Relaxed point defects in Cs2NdScS4 (P2/c)

Each is one defect in a periodic cell, named by the atoms that it adds and removes. Nearby atoms may have rearranged, and its site needn't be the most stable one. Unless it was free, the lattice is the bulk crystal's, which may come from another functional.

Sc in place of one Cs atom (Cs11Nd6S24Sc7, charge +2), relaxed in r2SCAN+rVV10:
48
Lattice="1.945 8.0883 -6.6918 8.3467 -8.0883 -0.0213 -6.4017 -8.0883 -6.6705" pbc="T T T"
Nd 3.321 -7.107 -11.753
Cs -0.749 -5.03 -11.72
Cs -0.712 -1.026 -11.661
S 4.76 -4.975 -10.355
S -3.818 -1.113 -10.263
S -3.902 -4.93 -10.08
S 1.539 -3.231 -9.935
S 1.385 -6.911 -9.785
S 1.263 1.153 -9.823
Sc 2.401 -13.079 -8.502
Nd 2.482 -9.057 -8.381
Cs -1.686 -7.125 -8.406
Cs -1.647 -3.006 -8.42
Sc 2.411 3.022 -8.373
Cs 6.64 -3.071 -8.328
Nd 2.447 -1.039 -8.346
Cs -1.692 1.006 -8.29
Sc 2.309 -5.021 -8.163
S 3.549 -6.914 -6.909
S 3.579 1.132 -6.937
S -4.617 -6.824 -6.765
S 3.437 -3.184 -6.773
S 3.461 4.935 -6.778
S 3.637 -11.259 -6.739
S 0.536 -12.995 -6.615
S 0.367 -4.948 -6.574
S 0.477 3.149 -6.562
S 0.404 -9.261 -6.473
S 8.719 -1.139 -6.502
S 0.373 -1.14 -6.442
Sc -3.939 -4.988 -5.395
Cs 5.627 -1.06 -5.05
Sc 1.408 -11.074 -5.012
Cs 5.704 -9.043 -4.979
Nd 1.434 -7.027 -4.972
Cs 5.658 -5.042 -5.003
Sc 1.45 -3.07 -5.005
Nd 1.507 1.043 -5.022
Sc 1.509 5.007 -5.022
S 2.58 -9.247 -3.596
S 2.588 -1.163 -3.563
S 2.46 -4.939 -3.423
S -0.6 -3.206 -3.31
S 7.855 -3.118 -3.247
S 7.797 -6.951 -3.05
Cs 4.664 -7.067 -1.712
Cs 4.668 -3.075 -1.671
Nd 0.477 -1.204 -1.745

Sc in place of one Cs atom (Cs11Nd6S24Sc7, charge +1, atomic moments summing to 0.5 μB), loosely relaxed in r2SCAN+rVV10:
48
Lattice="1.945 8.0883 -6.6918 8.3467 -8.0883 -0.0213 -6.4017 -8.0883 -6.6705" pbc="T T T"
Nd 3.24 -7.121 -11.759
Cs -0.763 -5.001 -11.673
Cs -0.717 -0.939 -11.605
S -3.837 -1.12 -10.277
S 4.534 -4.984 -10.225
S -3.918 -4.925 -10.056
S 1.472 -3.177 -9.923
S 1.33 -6.913 -9.77
S 1.372 1.153 -9.763
Sc 2.356 -13.083 -8.506
Cs 6.713 -3.143 -8.474
Nd 2.456 -9.061 -8.387
Cs -1.659 1.048 -8.379
Sc 2.481 3.043 -8.362
Cs -1.697 -7.018 -8.306
Cs -1.698 -3.054 -8.289
Nd 2.494 -1.035 -8.344
Sc 2.427 -5.002 -8.233
S 3.595 -6.947 -6.925
S 3.63 1.134 -6.903
S 3.493 -11.213 -6.78
S -4.717 -6.923 -6.816
S 3.529 -3.17 -6.783
S 3.496 4.945 -6.732
S 0.458 -13.017 -6.636
S 0.509 -4.92 -6.616
S 0.497 3.152 -6.59
S 0.359 -9.224 -6.464
S 8.706 -1.187 -6.526
S 0.412 -1.131 -6.437
Sc -4.233 -5.004 -5.4
Cs 5.646 -1.06 -5.051
Sc 1.336 -11.068 -5.009
Cs 5.731 -9.198 -4.994
Nd 1.461 -6.994 -4.985
Cs 5.689 -5.072 -5.043
Sc 1.514 -3.075 -4.997
Nd 1.521 1.061 -5.024
Sc 1.508 4.992 -5.02
S 2.583 -9.26 -3.635
S 2.635 -1.13 -3.574
S 2.543 -4.943 -3.416
S -0.448 -3.193 -3.273
S 7.824 -3.129 -3.275
S 7.783 -6.974 -3.079
Cs 4.67 -7.103 -1.746
Cs 4.668 -3.058 -1.659
Nd 0.539 -1.173 -1.71
